Relaxed point defects in Be2Ge2AsP3 (C2)

Each is one defect in a periodic cell, named by the atoms that it adds and removes. Nearby atoms may have rearranged, and its site needn't be the most stable one. Unless it was free, the lattice is the bulk crystal's, which may come from another functional.

One interstitial H atom (As6Be12Ge12HP18, charge +1), loosely relaxed in r2SCAN:
49
Lattice="3.5369 -7.8521 4.6885 3.5369 7.8521 4.6885 -4.6647 0 9.3875" pbc="T T T"
H 0.316 0.545 3.264
P 1.341 1.5 3.498
P 1.141 -3.896 3.616
Be -0.801 -0.218 4.209
Be 1.739 -2.62 5.274
Be 1.712 2.635 5.351
P 0.087 -1.307 5.781
Ge 4.167 -5.057 6.351
Ge 4.143 0.074 6.465
Ge 4.144 5.285 6.468
P 2.388 -3.725 7.021
P 2.377 1.479 7.029
P 2.355 6.683 7.012
Ge 0.631 -5.161 7.56
Ge 0.618 0.075 7.598
Ge 0.587 5.282 7.587
P -1.186 -3.899 8.318
P 4.68 -1.257 8.311
P -1.193 1.35 8.318
Be 3.029 -2.602 8.759
Be -2.836 0.009 8.759
Be 3.03 2.622 8.753
As 1.168 -6.634 9.388
As 1.217 -1.433 9.371
As 1.225 3.798 9.37
Be -0.59 -2.624 9.978
Be 5.286 0.014 9.981
Be -0.582 2.623 9.972
P 3.6 -3.887 10.423
P -2.251 -1.283 10.41
P 3.647 1.356 10.409
Ge 1.85 0.076 11.137
Ge 1.8 -5.16 11.177
Ge 1.79 5.282 11.179
P 0.045 -3.742 11.716
P 0.099 1.495 11.693
P 0.052 6.727 11.722
Ge -1.601 0.032 12.223
Ge -1.71 -5.164 12.265
Ge -1.714 5.324 12.269
P 2.344 -1.249 12.99
Be 0.7 -2.584 13.428
Be 0.697 2.61 13.454
As -1.127 3.793 14.044
As -1.104 -6.664 14.055
As -1.119 -1.43 14.066
Be 2.92 -0.002 14.681
P 1.339 -3.833 15.077
P 1.281 1.348 15.12

One interstitial H atom (As6Be12Ge12HP18, charge -1), loosely relaxed in r2SCAN:
49
Lattice="3.5369 -7.8521 4.6885 3.5369 7.8521 4.6885 -4.6647 0 9.3875" pbc="T T T"
P 1.144 -3.929 3.639
P 1.14 1.323 3.653
Be -0.495 -0.045 4.106
As 3.452 -6.706 4.731
Be 1.749 -2.663 5.3
Be 1.762 2.591 5.323
P 0.133 -1.312 5.75
P 0.109 3.947 5.748
Ge 4.14 -5.192 6.493
Ge 4.147 0.068 6.498
Ge 4.147 5.285 6.499
P 2.39 1.446 7.04
P 2.383 -3.77 7.053
P 2.373 6.694 7.056
Ge 0.621 -5.191 7.608
Ge 0.494 0.145 7.601
Ge 0.621 5.268 7.611
P -1.19 -3.898 8.329
P 4.665 -1.275 8.342
P -1.554 1.603 8.49
Be 3.022 -2.621 8.789
Be -2.932 -0.029 8.82
Be 3.03 2.579 8.761
As 1.21 -1.435 9.35
As 1.238 -6.686 9.399
As 1.232 3.765 9.398
Be -0.602 -2.6 9.977
Be 5.212 -0.026 10.036
Be -0.561 2.649 10.081
P -2.26 -1.277 10.447
P 3.591 1.326 10.458
Ge 1.793 -5.124 11.158
Ge 1.792 0.029 11.167
Ge 1.842 5.294 11.16
P 0.013 -3.714 11.701
P 0.062 6.707 11.74
P 0.053 1.458 11.763
Ge -1.707 -5.185 12.293
Ge -1.717 0.048 12.303
Ge -1.719 5.312 12.317
P 2.35 -1.291 13.023
H 0.891 -5.328 13.487
Be 0.692 -2.629 13.469
Be 0.703 2.601 13.487
As -1.11 -1.45 14.096
As -1.107 3.796 14.089
Be 2.965 -0.019 14.689
P 1.315 1.322 15.142
P 1.293 -3.882 15.164

One interstitial H atom (As6Be12Ge12HP18, atomic moments summing to 0.4 μB), loosely relaxed in r2SCAN:
49
Lattice="3.5369 -7.8521 4.6885 3.5369 7.8521 4.6885 -4.6647 0 9.3875" pbc="T T T"
P 1.431 1.592 3.516
P 1.135 -3.88 3.603
H 0.375 0.578 3.551
Be -0.862 -0.291 4.193
Be 1.724 -2.612 5.258
Be 1.746 2.665 5.346
P 0.058 -1.324 5.764
Ge 4.167 -5.073 6.373
Ge 4.13 0.065 6.46
Ge 4.156 5.318 6.451
P 2.379 -3.726 7.002
P 2.374 1.481 7.024
P 2.346 6.69 7.001
Ge 0.63 -5.163 7.565
Ge 0.612 0.07 7.577
Ge 0.594 5.284 7.555
P -1.188 -3.92 8.344
P 4.676 -1.265 8.307
P -1.196 1.347 8.308
Be 3.026 -2.617 8.745
Be 3.027 2.625 8.746
Be -2.833 0.006 8.756
As 1.153 -6.656 9.375
As 1.218 -1.435 9.359
As 1.216 3.807 9.356
Be -0.59 -2.621 9.98
Be 5.281 0.013 9.971
Be -0.588 2.628 9.965
P 3.592 -3.913 10.4
P -2.232 -1.257 10.415
P 3.65 1.358 10.4
Ge 1.844 0.085 11.129
Ge 1.797 -5.175 11.15
Ge 1.787 5.268 11.188
P 0.05 -3.747 11.712
P 0.103 1.518 11.693
P 0.049 6.728 11.712
Ge -1.599 0.059 12.229
Ge -1.715 -5.165 12.263
Ge -1.708 5.308 12.273
P 2.346 -1.259 12.977
Be 0.7 -2.58 13.422
Be 0.702 2.606 13.46
As -1.102 -6.672 14.057
As -1.125 -1.441 14.057
As -1.112 3.786 14.058
Be 2.909 -0.015 14.668
P 1.326 -3.828 15.067
P 1.274 1.339 15.118

One interstitial Na atom (As6Be12Ge12NaP18, charge -1), loosely relaxed in r2SCAN:
49
Lattice="3.5369 -7.8521 4.6885 3.5369 7.8521 4.6885 -4.6647 0 9.3875" pbc="T T T"
P 1.151 -3.896 3.622
P 1.018 1.214 3.773
Be -0.585 -0.123 4.144
As 3.51 -1.497 4.695
As 3.49 3.774 4.669
As 3.407 -6.774 4.774
Be 1.726 -2.691 5.344
Be 1.7 2.557 5.32
P 0.069 -1.359 5.784
Ge 4.123 0.007 6.481
Ge 4.103 5.271 6.463
Ge 4.165 -5.166 6.697
P 2.396 1.458 7.04
P 2.335 6.685 7.038
P 2.296 -3.806 7.097
Ge 0.561 -5.187 7.598
Ge 0.667 0.007 7.585
Ge 0.597 5.266 7.621
P 4.614 -1.333 8.324
P -1.095 1.317 8.33
Be 3.107 2.591 8.734
Be 2.964 -2.661 8.783
Be -2.835 0.022 8.847
As 1.174 -6.714 9.376
As 1.198 -1.441 9.42
As 1.366 3.783 9.36
Be -0.647 -2.618 9.962
Be 5.161 -0.074 9.991
Be -0.434 2.676 9.981
P -1.59 4.522 10.2
P 3.622 -3.912 10.436
P 3.597 1.353 10.416
P -2.282 -1.274 10.476
Ge 1.829 -5.201 11.122
Ge 1.802 0.105 11.177
Ge 1.785 5.281 11.216
P 0.014 -3.758 11.664
P -0.016 1.484 11.734
P 0.106 6.798 11.816
Ge -1.784 -5.24 12.284
Ge -1.788 0.058 12.342
Ge -1.674 5.369 12.287
P 2.344 -1.257 13.043
P 2.266 3.915 13.042
Be 0.676 -2.49 13.376
Be 0.621 2.585 13.483
Na 0.576 -5.062 13.764
Be 2.93 -0.022 14.738
P 1.249 1.298 15.121

One interstitial Na atom (As16Be32Ge32NaP48, charge +1), relaxed in r2SCAN:
129
Lattice="4.6647 10.4694 -9.3875 -4.6647 10.4694 9.3875 9.4062 10.4694 4.6832" pbc="T T T"
P 3.499 9.334 -7.042
P 5.797 11.813 -5.748
Be 4.141 10.47 -5.305
As 2.333 6.413 -4.694
As 2.333 11.642 -4.694
As 8.155 14.288 -4.646
Be 6.364 13.085 -4.069
Be 6.392 18.361 -4.062
Be 12.257 20.946 -4.088
P 4.732 9.194 -3.638
P 4.721 14.435 -3.635
P 10.602 17.052 -3.643
Ge 2.925 7.916 -2.91
Ge 2.925 13.142 -2.909
Ge 8.801 15.787 -2.881
P 1.166 9.334 -2.346
P 7.03 11.956 -2.344
P 1.172 14.568 -2.349
P 7.03 17.194 -2.348
Ge 5.27 10.53 -1.796
Ge 5.272 15.766 -1.79
Ge 11.147 18.386 -1.795
P 3.47 6.583 -1.062
P 3.471 11.816 -1.06
P 9.34 14.433 -1.055
P 3.468 17.048 -1.06
P 9.339 19.663 -1.067
Be 1.805 5.252 -0.621
Be 1.815 10.476 -0.616
Be 7.676 13.099 -0.614
Be 1.812 15.709 -0.614
Be 7.682 18.326 -0.618
As 5.867 9.036 -0.004
As 0.006 11.644 0.005
As 5.866 14.268 -0.003
As 0.004 16.884 -0.003
As 5.866 19.486 -0.015
Be 4.056 7.866 0.603
Be 4.058 13.095 0.608
Be 9.928 15.716 0.607
Be 4.055 18.322 0.61
Be 9.931 20.939 0.601
Be 9.955 26.175 0.595
P 8.268 17.049 1.05
P 2.392 19.656 1.05
P 8.274 22.282 1.044
P 2.354 3.973 1.057
P 2.401 9.204 1.057
P 8.268 11.82 1.05
P 2.401 14.434 1.054
Ge 0.571 2.662 1.792
Ge 0.572 7.95 1.765
Ge 6.464 10.538 1.781
Ge 0.599 13.152 1.788
Ge 6.464 15.767 1.784
Ge 0.59 18.379 1.79
Ge 6.502 20.958 1.771
P 4.704 6.742 2.342
P 4.703 11.956 2.342
P -1.161 14.574 2.345
P 10.568 14.574 2.338
P 4.703 17.185 2.341
P 4.704 22.313 2.342
Na 4.704 24.874 2.342
Ge 2.942 10.538 2.902
Ge 8.808 13.152 2.895
Ge 2.942 15.768 2.899
Ge 8.816 18.378 2.893
Ge 2.906 20.959 2.911
Ge 8.836 23.601 2.891
Ge 2.787 5.406 2.956
P 7.007 9.204 3.626
P 1.139 11.82 3.633
P 7.006 14.434 3.628
P 1.139 17.05 3.633
P 7.015 19.656 3.634
P 7.054 24.912 3.626
P 1.041 6.661 3.666
Be -0.547 5.236 4.088
Be 5.351 7.866 4.081
Be -0.52 10.485 4.077
Be 5.349 13.095 4.075
Be -0.521 15.716 4.076
Be 5.352 18.321 4.073
Be 5.363 23.471 4.162
As -2.331 6.424 4.694
As 3.54 9.036 4.687
As 9.402 11.644 4.678
As -2.332 11.651 4.693
As 3.54 14.269 4.686
As 9.403 16.884 4.686
As 3.541 19.486 4.698
Be 1.731 13.099 5.297
Be 7.595 15.708 5.297
Be 1.725 18.327 5.301
Be 7.6 20.945 5.291
Be 7.602 26.19 5.304
P 0.066 9.211 5.749
P 5.936 11.816 5.743
P 0.068 14.434 5.738
P 5.939 17.048 5.742
P 5.947 22.26 5.791
Ge -1.732 7.918 6.487
Ge 4.137 10.53 6.478
Ge -1.745 13.163 6.464
Ge 4.134 15.766 6.472
Ge 4.115 20.998 6.482
P -3.483 9.354 7.043
P 2.378 11.955 7.027
P 8.235 14.568 7.032
P 2.377 17.194 7.031
P 8.225 19.823 7.027
Ge 0.627 10.529 7.589
Ge 6.481 13.142 7.591
Ge 0.606 15.787 7.564
Ge 6.474 18.387 7.583
Ge 6.487 23.633 7.606
P -1.204 11.792 8.279
P 4.686 14.435 8.317
P 4.677 19.68 8.321
Be 3.016 18.361 8.745
Be -2.858 10.476 8.78
Be 3.043 13.085 8.752
As 1.252 14.288 9.328
Be -0.622 13.004 9.909
Be 5.262 20.955 9.993
P 3.701 17.13 10.403
Ge 1.956 15.875 11.114
Ge 4.169 18.419 12.304

One interstitial Zn atom (As16Be32Ge32P48Zn, charge +2), relaxed in r2SCAN:
129
Lattice="4.6647 10.4694 -9.3875 -4.6647 10.4694 9.3875 9.4062 10.4694 4.6832" pbc="T T T"
P 5.789 11.811 -5.747
Be 4.131 10.469 -5.305
As 2.332 11.646 -4.694
As 8.163 14.312 -4.688
Be 6.363 13.078 -4.083
P 4.733 9.201 -3.639
P 4.726 14.437 -3.637
P 10.609 17.074 -3.645
Ge 2.922 7.927 -2.917
Ge 2.923 13.146 -2.908
Ge 8.825 15.8 -2.882
P 7.032 11.962 -2.351
P 7.034 17.183 -2.356
P 12.902 19.809 -2.361
P 1.165 4.103 -2.344
P 1.168 9.338 -2.344
Ge 5.269 10.541 -1.797
Ge 5.275 15.762 -1.788
Ge 11.147 18.397 -1.789
P 3.461 6.604 -1.061
P 3.468 11.821 -1.062
P 9.334 14.435 -1.058
P 3.467 17.045 -1.064
P 9.335 19.671 -1.067
Be 1.825 5.257 -0.631
Be 1.809 10.487 -0.618
Be 7.674 13.097 -0.614
Be 1.808 15.709 -0.615
Be 7.69 18.319 -0.623
Be 7.705 23.545 -0.622
As 0.005 6.402 0.006
As 5.872 9.049 -0.007
As -0.004 11.651 0.008
As 5.869 14.266 -0.003
As 11.737 16.886 -0.012
As 5.867 19.475 -0.025
Be 4.053 7.894 0.59
Be 4.057 13.1 0.605
Be 9.929 15.72 0.607
Be 4.055 18.315 0.608
Be 9.939 20.938 0.599
P 2.381 19.64 1.042
P 8.282 22.28 1.041
P 2.388 3.98 1.083
P 2.393 9.215 1.057
P 8.269 11.819 1.052
P 2.398 14.436 1.051
P 8.266 17.045 1.05
Ge 0.57 2.662 1.799
Ge 0.574 7.945 1.763
Ge 6.457 10.549 1.784
Ge 0.597 13.158 1.789
Ge 6.46 15.765 1.785
Ge 0.574 18.368 1.79
Ge 6.536 20.93 1.762
P 4.699 6.771 2.342
P 4.701 11.967 2.34
P 4.701 17.185 2.34
P 4.704 22.26 2.337
Zn 4.663 24.628 2.329
P 10.572 25.043 2.33
P -1.169 4.103 2.351
Ge 2.844 5.434 2.933
Ge 2.947 10.548 2.9
Ge 8.806 13.158 2.893
Ge 2.943 15.764 2.896
Ge 8.83 18.368 2.891
Ge 2.871 20.931 2.916
Ge 8.834 23.601 2.884
P 7.01 9.215 3.625
P 1.134 11.819 3.63
P 7.004 14.436 3.631
P 1.138 17.045 3.631
P 7.022 19.64 3.638
P 7.012 24.91 3.604
P 1.052 6.657 3.66
Be -0.546 5.238 4.09
Be 5.349 7.895 4.093
Be -0.522 10.485 4.078
Be 5.346 13.1 4.076
Be -0.525 15.72 4.075
Be 5.348 18.315 4.073
Be 5.367 23.464 4.157
As 3.53 9.049 4.691
As 9.407 11.651 4.674
As 3.533 14.265 4.685
As 3.536 19.476 4.704
As 9.397 27.341 4.675
Be 1.727 7.89 5.323
Be 7.594 10.486 5.3
Be 1.729 13.096 5.295
Be 7.595 15.709 5.297
Be 1.714 18.319 5.304
Be 7.602 20.939 5.29
Be 7.58 26.194 5.311
P 0.058 9.204 5.747
P 5.936 11.822 5.743
P 0.071 14.435 5.74
P 5.935 17.045 5.745
P 5.943 22.257 5.791
Ge -1.739 7.913 6.486
Ge 4.135 10.542 6.48
Ge -1.745 13.167 6.459
Ge 4.128 15.761 6.469
Ge 4.107 20.994 6.484
P -3.493 9.344 7.036
P 2.37 11.96 7.033
P 2.37 17.183 7.037
P 8.227 19.817 7.031
P 8.238 25.043 7.025
Ge 0.629 10.523 7.583
Ge 6.48 13.145 7.59
Ge 0.581 15.798 7.565
Ge 6.476 18.383 7.582
Ge 6.483 23.636 7.605
P -1.212 11.782 8.27
P 4.677 14.435 8.318
P 4.678 19.673 8.32
Be 3.008 18.357 8.748
Be -2.868 10.465 8.776
As 1.239 14.307 9.369
As 7.068 16.893 9.377
As 7.071 22.118 9.374
Be -0.617 12.979 9.895
Be 5.276 15.707 9.981
Be 5.258 20.953 9.989
P 3.672 17.118 10.413
Ge 1.884 15.887 11.149
Ge 4.16 18.41 12.304

One interstitial Zn atom (As16Be32Ge32P48Zn), loosely relaxed in r2SCAN:
129
Lattice="4.6647 10.4694 -9.3875 -4.6647 10.4694 9.3875 9.4062 10.4694 4.6832" pbc="T T T"
P 5.79 11.812 -5.753
Be 4.135 10.472 -5.308
As 2.334 6.415 -4.694
As 2.333 11.648 -4.694
As 8.12 14.311 -4.675
Be 6.353 13.077 -4.072
P 10.599 17.049 -3.651
P 4.732 9.193 -3.642
P 4.726 14.427 -3.642
Ge 2.928 7.913 -2.901
Ge 2.93 13.14 -2.9
Ge 8.788 15.793 -2.894
P 1.178 14.563 -2.355
P 12.906 19.8 -2.363
P 1.167 4.111 -2.336
P 1.169 9.33 -2.343
P 7.022 11.947 -2.345
P 7.026 17.202 -2.342
Ge 5.268 10.517 -1.788
Ge 5.271 15.767 -1.798
Ge 11.147 18.382 -1.805
P 3.473 6.58 -1.055
P 3.468 11.804 -1.052
P 9.329 14.443 -1.062
P 3.468 17.053 -1.062
P 9.342 19.662 -1.065
Be 1.822 5.248 -0.601
Be 1.817 10.458 -0.601
Be 7.677 13.095 -0.619
Be 1.813 15.709 -0.622
Be 7.683 18.33 -0.611
As 0.007 6.409 0.027
As 5.87 9.016 0.004
As 0.008 11.647 0.002
As 5.872 14.271 -0.007
As 5.871 19.5 -0.013
Be 4.065 7.83 0.635
Be 4.063 13.094 0.606
Be 9.928 15.718 0.609
Be 4.06 18.33 0.606
Be 9.938 20.94 0.602
Be 9.992 26.174 0.581
P 2.403 14.432 1.048
P 2.393 19.658 1.045
P 8.283 22.281 1.047
P 2.397 3.97 1.089
P 2.407 9.173 1.073
P 8.268 11.821 1.05
P 8.268 17.051 1.059
Ge 0.58 2.675 1.788
Ge 0.557 7.943 1.808
Ge 6.463 10.53 1.782
Ge 0.597 13.155 1.786
Ge 6.46 15.767 1.789
Ge 0.582 18.371 1.77
Ge 6.501 20.969 1.78
P 4.704 6.627 2.341
P 4.705 11.953 2.341
P 4.704 17.195 2.341
P 4.704 22.337 2.342
Zn 4.714 24.833 2.345
Ge 2.947 10.53 2.899
Ge 8.813 13.155 2.895
Ge 2.948 15.768 2.891
Ge 8.828 18.37 2.909
Ge 2.908 20.97 2.904
Ge 8.828 23.615 2.892
Ge 2.746 5.464 2.959
P 7.003 9.173 3.608
P 1.141 11.821 3.631
P 7.006 14.432 3.632
P 1.141 17.051 3.621
P 7.018 19.656 3.637
P 7.009 24.908 3.593
P 0.921 6.686 3.739
Be 5.344 7.83 4.047
Be -0.581 5.235 4.1
Be -0.521 10.497 4.081
Be 5.345 13.094 4.076
Be -0.519 15.718 4.072
Be 5.348 18.33 4.077
Be 5.344 23.522 4.144
As -2.33 6.44 4.693
As 3.539 9.017 4.677
As 9.401 11.646 4.679
As -2.33 11.669 4.693
As 3.536 14.272 4.688
As 3.537 19.499 4.695
As 9.401 27.348 4.653
Be 1.708 7.901 5.337
Be 7.59 10.459 5.283
Be 1.731 13.096 5.301
Be 7.595 15.708 5.303
Be 1.725 18.329 5.292
Be 7.599 20.957 5.29
Be 7.585 26.187 5.283
P 5.94 11.804 5.733
P 0.079 14.443 5.744
P 5.941 17.053 5.744
P 0.072 9.227 5.754
P 5.944 22.281 5.765
Ge -1.726 7.93 6.484
Ge 4.139 10.518 6.469
Ge -1.735 13.173 6.476
Ge 4.139 15.767 6.48
Ge 4.123 21.014 6.477
P -3.471 9.37 7.041
P 2.386 11.95 7.027
P 8.232 14.563 7.036
P 2.383 17.202 7.023
P 8.219 19.838 7.028
P 8.241 25.048 7.017
Ge 0.621 10.546 7.591
Ge 6.481 13.14 7.581
Ge 0.621 15.794 7.576
Ge 6.473 18.4 7.584
Ge 6.479 23.642 7.595
P -1.198 11.814 8.306
P 4.684 14.427 8.324
P 4.674 19.697 8.315
Be 3.038 18.372 8.73
Be -2.853 10.489 8.78
Be 3.055 13.079 8.755
As 1.288 14.313 9.358
Be -0.601 13.059 9.93
Be 5.267 20.967 9.989
P 3.83 17.161 10.327
Ge 2.003 15.94 11.109
Ge 4.191 18.416 12.261

One interstitial Zn atom (As16Be32Ge32P48Zn, charge +1, atomic moments summing to 0.5 μB), relaxed in r2SCAN:
129
Lattice="4.6647 10.4694 -9.3875 -4.6647 10.4694 9.3875 9.4062 10.4694 4.6832" pbc="T T T"
P 5.791 11.814 -5.752
Be 4.135 10.472 -5.306
As 2.332 6.416 -4.694
As 2.333 11.646 -4.694
As 8.148 14.304 -4.669
Be 6.358 13.079 -4.075
Be 6.383 18.361 -4.059
P 4.732 9.198 -3.64
P 4.725 14.432 -3.638
P 10.603 17.061 -3.645
Ge 2.925 7.921 -2.909
Ge 2.924 13.144 -2.905
Ge 8.805 15.797 -2.884
P 1.172 14.572 -2.353
P 12.904 19.805 -2.361
P 1.167 4.105 -2.339
P 1.168 9.335 -2.344
P 7.027 11.955 -2.347
P 7.029 17.194 -2.346
Ge 5.267 10.533 -1.794
Ge 5.273 15.764 -1.792
Ge 11.147 18.391 -1.796
P 3.468 6.591 -1.059
P 3.467 11.815 -1.058
P 9.334 14.437 -1.058
P 3.469 17.05 -1.062
P 9.339 19.667 -1.064
Be 1.823 5.251 -0.615
Be 1.813 10.475 -0.61
Be 7.676 13.096 -0.615
Be 1.811 15.71 -0.617
Be 7.687 18.324 -0.615
As 0.007 6.405 0.015
As 5.87 9.036 -0.005
As 0.001 11.647 0.005
As 5.87 14.268 -0.004
As 5.87 19.486 -0.018
Be 4.058 7.869 0.606
Be 4.06 13.096 0.607
Be 9.929 15.718 0.61
Be 4.058 18.323 0.608
Be 9.937 20.941 0.602
P 2.385 19.647 1.043
P 8.282 22.284 1.048
P 2.392 3.971 1.083
P 2.396 9.197 1.064
P 8.268 11.82 1.051
P 2.4 14.433 1.051
P 8.268 17.048 1.056
Ge 0.571 2.671 1.792
Ge 0.568 7.94 1.785
Ge 6.46 10.538 1.783
Ge 0.596 13.156 1.787
Ge 6.461 15.766 1.788
Ge 0.577 18.369 1.783
Ge 6.52 20.948 1.772
P 4.702 6.724 2.342
P 4.703 11.958 2.342
P 4.703 17.189 2.341
P 4.703 22.29 2.341
Zn 4.686 24.695 2.335
Ge 2.823 5.429 2.944
Ge 2.945 10.539 2.9
Ge 8.809 13.156 2.895
Ge 2.945 15.766 2.895
Ge 8.83 18.37 2.901
Ge 2.887 20.947 2.909
Ge 8.835 23.612 2.892
P 7.009 9.197 3.62
P 1.137 11.82 3.631
P 7.005 14.434 3.632
P 1.139 17.047 3.627
P 7.021 19.648 3.638
P 7.013 24.909 3.602
P 1.009 6.662 3.691
Be -0.557 5.24 4.094
Be 5.347 7.87 4.078
Be -0.521 10.489 4.081
Be 5.346 13.096 4.077
Be -0.524 15.719 4.074
Be 5.348 18.323 4.075
Be 5.359 23.491 4.161
As 3.534 9.036 4.688
As 9.404 11.648 4.677
As 3.535 14.268 4.687
As 3.535 19.487 4.7
As 9.399 27.344 4.668
Be 7.593 10.474 5.294
Be 1.729 13.095 5.298
Be 7.594 15.709 5.3
Be 1.718 18.325 5.299
Be 7.602 20.943 5.293
Be 7.583 26.19 5.298
P 5.938 11.815 5.741
P 0.072 14.437 5.74
P 5.937 17.05 5.744
P 0.065 9.211 5.751
P 5.944 22.261 5.784
Ge -1.735 7.92 6.485
Ge 4.139 10.532 6.478
Ge -1.741 13.167 6.467
Ge 4.132 15.764 6.474
Ge 4.113 21 6.484
P -3.487 9.353 7.038
P 2.378 11.954 7.03
P 8.233 14.571 7.036
P 2.376 17.193 7.029
P 8.225 19.823 7.032
P 8.238 25.044 7.022
Ge 0.628 10.53 7.586
Ge 6.481 13.144 7.588
Ge 0.601 15.795 7.567
Ge 6.474 18.389 7.584
Ge 6.481 23.636 7.601
P -1.206 11.789 8.283
P 4.68 14.432 8.321
P 4.675 19.679 8.319
Be 3.02 18.359 8.744
Be -2.864 10.472 8.777
Be 3.048 13.078 8.759
As 1.257 14.3 9.351
As 7.071 16.899 9.377
As 7.073 22.125 9.376
Be -0.613 13.013 9.903
Be 5.294 15.709 9.977
Be 5.261 20.958 9.989
P 3.725 17.128 10.382
Ge 1.911 15.89 11.131
Ge 4.171 18.408 12.285

One interstitial S atom (As6Be12Ge12P18S, charge -2), loosely relaxed in r2SCAN:
49
Lattice="3.5369 -7.8521 4.6885 3.5369 7.8521 4.6885 -4.6647 0 9.3875" pbc="T T T"
P 0.916 1.295 3.672
Be -0.616 -0.093 4.101
As 3.502 3.667 4.71
S 3.522 -2.047 5.028
Be 1.661 2.52 5.293
Be 1.646 -2.774 5.352
P 0.056 -1.346 5.748
P 0.072 3.914 5.789
Ge 4.132 0.081 6.299
Ge 4.08 5.173 6.503
Ge 4.002 -5.168 6.58
P 2.339 1.404 7.022
P 2.354 6.636 7.027
P 2.256 -3.775 7.14
Ge 0.608 -0.019 7.607
Ge 0.597 -5.254 7.684
Ge 0.601 5.229 7.674
P 4.656 -1.286 8.267
P -1.1 -3.826 8.439
P -1.22 1.212 8.367
P 4.607 3.849 8.359
Be 3.013 -2.63 8.821
Be -2.878 -0.161 8.763
Be 2.996 2.491 8.8
As 1.14 3.645 9.443
As 1.151 -6.773 9.462
As 1.239 -1.422 9.469
Be 5.352 -0.075 9.945
Be -0.544 -2.582 10.104
Be -0.776 2.281 10.225
P -2.358 -1.456 10.421
P 3.788 1.293 10.433
P -2.252 3.789 10.555
Ge 1.798 -5.23 11.226
Ge 2.016 0.066 11.218
Ge 1.802 5.2 11.193
Ge -2.069 0.556 11.593
P 0.007 6.607 11.725
P 0.077 -3.76 11.811
P 0.601 1.733 11.77
Ge -1.753 5.212 12.322
Ge -1.671 -5.17 12.389
P 2.267 -1.349 13.102
As -0.395 0.043 13.148
Be 0.638 -2.779 13.624
Be 0.844 2.711 13.624
As -1.072 -6.704 14.127
Be 2.894 -0.067 14.744
P 1.381 1.384 15.262

One interstitial S atom (As6Be12Ge12P18S), loosely relaxed in r2SCAN:
49
Lattice="3.5369 -7.8521 4.6885 3.5369 7.8521 4.6885 -4.6647 0 9.3875" pbc="T T T"
P 1.132 -3.893 3.619
P 1.125 1.349 3.597
Be -0.511 0.002 4.044
As 3.499 3.83 4.656
Be 1.749 -2.635 5.296
Be 1.69 2.617 5.267
P 0.167 -1.254 5.677
Ge 4.264 0.266 6.333
Ge 4.143 -5.101 6.489
Ge 4.104 5.286 6.47
P 2.136 -3.947 6.981
P 2.408 1.509 7.005
P 2.35 6.697 7.023
Ge 0.46 -5.341 7.553
Ge 0.661 0.045 7.552
Ge 0.577 5.286 7.565
S 3.935 -2.37 7.733
P 5.221 -0.838 8.161
P -1.167 1.294 8.343
Be 3.016 2.614 8.748
Be -2.818 -0.022 8.774
Be 2.535 -2.97 8.915
As 1.209 -6.714 9.377
As 1.035 -1.468 9.392
As 1.224 3.805 9.353
Be -0.706 -2.669 9.991
Be -0.582 2.605 9.97
Be 5.323 0.092 10.068
P -2.302 -1.304 10.446
P 3.526 1.249 10.371
P -2.201 3.979 10.417
P 3.522 -3.993 10.491
Ge 1.738 -0.002 11.14
Ge 1.93 5.319 11.087
Ge 1.746 -5.244 11.228
P 0.042 -3.74 11.73
P 0.026 1.466 11.702
P 0.229 6.753 11.651
Ge -1.471 5.349 12.198
Ge -1.707 -5.14 12.263
Ge -1.726 0.048 12.277
P 2.31 3.963 12.943
P 2.326 -1.279 13
Be 0.654 2.69 13.376
Be 0.702 -2.613 13.462
As -1.062 -6.621 14.07
As -1.088 -1.42 14.105
Be 2.957 0.002 14.649
P 1.391 1.493 14.997

One interstitial O atom (As6Be12Ge12OP18, charge -2), loosely relaxed in r2SCAN:
49
Lattice="3.5369 -7.8521 4.6885 3.5369 7.8521 4.6885 -4.6647 0 9.3875" pbc="T T T"
P 1.15 -3.876 3.609
P 1.116 1.299 3.634
Be -0.543 -0.024 4.09
As 3.486 -1.422 4.681
Be 1.728 -2.634 5.283
Be 1.76 2.597 5.269
P 0.104 -1.299 5.723
P 0.104 3.919 5.697
Ge 4.173 5.283 6.428
Ge 4.128 -5.244 6.474
Ge 4.143 0.066 6.478
P 2.395 -3.773 7.009
P 2.368 1.495 7.027
P 2.435 6.711 7.006
Ge 0.625 0.062 7.549
Ge 0.689 5.275 7.498
Ge 0.656 -5.213 7.611
P -1.157 -3.92 8.328
P -1.157 1.352 8.301
P 4.641 -1.274 8.352
Be 3.028 2.652 8.74
Be 3.024 -2.635 8.754
Be -2.776 0.025 8.828
As 1.207 -1.446 9.328
As 1.142 -6.734 9.417
As 1.215 3.824 9.373
Be -0.566 -2.648 10.012
Be 5.273 -0.01 9.973
Be -0.546 2.551 9.989
P -2.209 -1.28 10.435
P 3.658 1.387 10.386
P -2.228 3.764 10.488
Ge 1.794 -5.161 11.139
Ge 1.86 0.078 11.066
Ge 1.86 5.289 11.195
P 0.09 1.448 11.723
P 0.094 -3.704 11.792
P 0.196 6.706 11.852
Ge -1.744 5.393 12.138
Ge -1.675 -5.127 12.251
Ge -1.717 0.049 12.278
P 2.489 -1.25 12.799
Be 0.678 2.639 13.458
As -1.124 -6.694 14.032
Be 0.909 -2.3 13.955
As -1.137 3.833 14.013
Be 2.552 -0.348 14.849
P 1.256 1.41 15.137
O 1.408 -1.405 15.183
